Relaxed surfaces of As2S (Cmcm)

Miller indices refer to the conventional cell with roughly a = 3.6 Å, b = 9.0 Å, c = 9.5 Å. A slab's termination, or an adsorbate's site, needn't be the most stable one. Unless it was free, the lattice is the bulk crystal's, which may come from another functional.

A (010) slab (12 As and 6 S atoms), relaxed in r2SCAN+rVV10:
18
Lattice="3.6488 0 0 0 9.3588 0 0 0 24.7433" pbc="T T F"
S 0 2.34 6.904
As 1.824 5.312 7.281
As 1.824 8.727 7.281
As 0 0.653 8.407
As 0 4.027 8.407
S 1.824 7.019 8.762
S 1.824 2.34 11.411
As 0 5.333 11.822
As 0 8.705 11.822
As 1.824 0.654 12.922
As 1.824 4.025 12.922
S 0 7.019 13.332
S 0 2.34 15.981
As 1.824 5.332 16.337
As 1.824 8.706 16.337
As 0 0.632 17.463
As 0 4.047 17.463
S 1.824 7.019 17.839
